Relaxed surfaces of Ca5Ge2As6 (Pbam)

Miller indices refer to the conventional cell with roughly a = 11.8 Å, b = 13.4 Å, c = 4.0 Å. A slab's termination, or an adsorbate's site, needn't be the most stable one. Unless it was free, the lattice is the bulk crystal's, which may come from another functional.

A (100) slab (24 As, 20 Ca and 8 Ge atoms), relaxed in r2SCAN:
52
Lattice="8.0591 0 0 0 13.297 0 0 0 26.8298" pbc="T T F"
Ca 0 6.493 7.836
As 2.026 11.938 8.471
As 6.034 11.938 8.471
Ca 4.03 9.818 8.919
As 0 3.956 8.992
As 4.03 3.969 8.96
Ca 0 9.938 9.072
Ca 0 0.708 9.241
Ca 4.03 0.75 9.243
As 2.014 7.648 9.419
As 6.045 7.648 9.419
Ge 2.091 5.203 9.943
Ge 5.968 5.203 9.943
Ge 2.023 11.911 10.894
Ge 6.036 11.911 10.894
As 2.012 1.016 11.46
As 6.047 1.016 11.46
Ca 0 7.519 11.836
Ca 4.03 7.523 11.813
Ca 4.03 3.25 11.922
Ca 0 3.265 11.946
As 0 10.708 11.901
As 4.03 10.68 11.86
As 2.022 5.324 12.403
As 6.037 5.324 12.403
Ca 0 0.01 13.424
Ca 4.03 13.287 13.406
As 2.007 7.973 14.426
As 6.052 7.973 14.426
As 4.03 2.589 14.928
Ca 0 10.047 14.908
Ca 4.03 10.032 14.884
As 0 2.617 14.97
Ca 0 5.774 15.017
Ca 4.03 5.778 14.994
As 2.018 12.281 15.37
As 6.041 12.281 15.37
Ge 2.007 1.386 15.936
Ge 6.052 1.386 15.936
Ge 1.938 8.094 16.887
Ge 6.121 8.094 16.887
As 2.015 5.649 17.411
As 6.044 5.649 17.411
Ca 0 12.547 17.587
Ca 4.03 12.589 17.589
Ca 4.03 3.359 17.758
As 4.03 9.341 17.838
Ca 0 3.479 17.91
As 0 9.328 17.869
As 2.004 1.359 18.359
As 6.055 1.359 18.359
Ca 4.03 6.804 18.994

A (100) slab (12 As, 10 Ca and 4 Ge atoms), relaxed in r2SCAN with the first 11 atoms held:
26
Lattice="4.0296 0 0 0 13.297 0 0 0 25.888" pbc="T T F"
As 0 9.245 10.925
Ca 0 12.418 10.933
Ca 0 3.451 11.013
As 2.015 1.392 11.531
Ca 0 6.648 12.473
As 2.015 11.905 13.415
Ca 0 9.846 13.933
Ca 0 0.879 14.013
As 0 4.052 14.021
As 2.015 7.652 14.49
Ge 2.015 5.25 15.003
As 2.015 8.006 7.546
Ca 0 10.178 7.98
As 0 2.616 8.119
Ca 0 5.859 8.286
As 2.015 12.23 8.711
Ge 2.015 1.365 8.959
Ge 2.015 8.039 9.952
As 2.015 5.646 10.554
Ge 2.015 11.697 15.843
As 2.015 0.928 16.563
Ca 0 7.334 16.674
Ca 0 3.325 16.873
As 0 10.537 16.912
As 2.015 5.282 17.464
Ca 0 13.033 18.125

A (010) slab (12 As, 10 Ca and 4 Ge atoms), relaxed in r2SCAN:
26
Lattice="4.0296 0 0 0 11.8098 0 0 0 28.57" pbc="T T F"
Ca 0 4.41 7.594
As 0 1.692 8.253
As 2.015 5.2 9.3
Ge 2.015 2.656 9.482
As 2.015 9.633 9.98
Ca 0 7.519 10.336
Ca 0 11.647 10.682
As 2.015 2.078 11.825
Ca 0 4.417 11.901
Ge 2.015 9.187 12.356
As 2.015 6.714 12.59
As 0 10.188 13.535
Ca 0 1.417 13.978
Ca 0 7.322 14.592
As 0 4.283 15.035
As 2.015 0.809 15.98
Ge 2.015 3.283 16.214
As 2.015 7.983 16.745
Ca 0 10.321 16.669
Ca 0 5.742 17.888
Ca 0 1.614 18.234
As 2.015 3.728 18.59
Ge 2.015 8.56 19.088
As 2.015 11.105 19.27
As 0 7.596 20.317
Ca 0 10.315 20.976

A (110) slab (24 As, 20 Ca and 8 Ge atoms), relaxed in r2SCAN:
52
Lattice="4.0296 0 0 0 17.7843 0 0 0 35.0794" pbc="T T F"
Ca 0 15.853 7.922
As 2.015 14.153 8.702
Ca 0 5.404 9.731
As 0 17.475 10.225
As 2.015 3.365 10.31
Ge 2.015 15.948 10.47
Ca 0 13.231 10.744
As 2.015 7.156 10.869
Ca 0 2.246 12.035
Ge 2.015 5.053 12.11
As 0 10.848 12.522
As 2.015 14.601 12.486
Ca 0 7.881 12.864
Ca 0 16.72 13.251
As 0 4.807 13.647
As 2.015 1.005 13.998
Ge 2.015 10.6 14.039
Ca 0 13.311 14.329
As 2.015 8.42 15.147
Ca 0 2.503 15.809
As 2.015 12.102 16
Ge 2.015 17.364 16.015
As 0 15.819 16.099
Ca 0 6.434 16.197
Ca 0 10.029 16.888
As 2.015 4.557 17.26
As 2.015 1.186 17.819
Ca 0 13.498 18.191
Ca 0 17.093 18.882
As 0 7.708 18.98
Ge 2.015 6.163 19.064
As 2.015 11.425 19.08
Ca 0 3.239 19.271
As 2.015 15.107 19.933
Ca 0 10.217 20.751
Ge 2.015 12.928 21.041
As 2.015 4.738 21.081
As 0 0.936 21.432
Ca 0 6.807 21.828
Ca 0 15.646 22.215
As 2.015 8.926 22.593
As 0 12.68 22.557
Ge 2.015 0.69 22.969
Ca 0 3.497 23.045
As 2.015 16.371 24.211
Ca 0 10.296 24.336
Ge 2.015 7.579 24.61
As 2.015 2.378 24.769
As 0 6.052 24.854
Ca 0 0.338 25.349
As 2.015 9.374 26.377
Ca 0 7.674 27.157

A (130) slab (36 As, 30 Ca and 12 Ge atoms), relaxed in r2SCAN with the first 32 atoms held:
78
Lattice="4.0296 0 0 0 37.8424 0 0 0 28.0326" pbc="T T F"
Ca 0 13.663 11.66
As 0 4.023 11.753
Ge 2.015 34.485 11.818
As 0 19.803 12.129
Ge 2.015 27.183 12.065
Ca 0 10.162 12.223
Ca 0 22.815 12.347
As 2.015 15.905 12.368
As 0 25.843 12.842
As 2.015 29.463 12.914
Ca 0 31.967 13.305
Ca 0 6.628 13.374
As 2.015 12.305 13.576
Ge 2.015 20.301 13.596
As 2.015 0.761 13.785
Ca 0 17.441 14.016
Ca 0 36.362 14.016
As 2.015 34.121 14.247
Ge 2.015 14.581 14.437
As 2.015 22.577 14.457
Ca 0 2.915 14.727
Ca 0 28.254 14.659
As 2.015 5.419 15.118
As 0 9.039 15.191
Ca 0 12.067 15.685
As 2.015 18.977 15.665
Ca 0 24.72 15.809
As 0 15.079 15.903
Ge 2.015 7.7 15.968
Ge 2.015 0.397 16.215
As 0 30.86 16.279
Ca 0 21.219 16.373
Ca 0 2.869 7.982
As 0 9.037 7.95
Ge 2.015 16.487 8.041
As 2.015 4.938 8.247
Ca 0 11.958 8.274
As 0 15.07 8.414
As 2.015 18.664 8.9
Ca 0 20.958 9.299
As 2.015 1.276 9.402
Ge 2.015 9.435 9.429
Ca 0 33.538 9.426
As 2.015 27.478 9.643
Ca 0 6.541 9.659
Ca 0 25.239 9.765
As 2.015 23.002 9.985
As 2.015 11.775 10.222
Ge 2.015 3.588 10.272
Ca 0 17.26 10.567
Ca 0 29.374 10.648
As 2.015 32.196 10.765
As 0 35.825 11.017
Ca 0 1.043 11.435
As 2.015 8.03 11.472
As 2.015 26.853 16.56
Ca 0 33.839 16.597
As 0 36.9 17.016
As 2.015 2.686 17.268
Ca 0 5.508 17.385
Ca 0 17.622 17.466
As 2.015 23.108 17.81
Ge 2.015 31.294 17.76
As 2.015 11.881 18.048
Ca 0 9.643 18.268
As 2.015 7.404 18.39
Ca 0 28.342 18.374
Ca 0 1.344 18.607
Ge 2.015 25.447 18.604
As 2.015 33.606 18.63
Ca 0 13.925 18.734
As 2.015 16.218 19.133
As 0 19.812 19.619
Ca 0 22.925 19.758
As 2.015 29.944 19.785
Ge 2.015 18.395 19.992
As 0 25.845 20.082
Ca 0 32.013 20.051
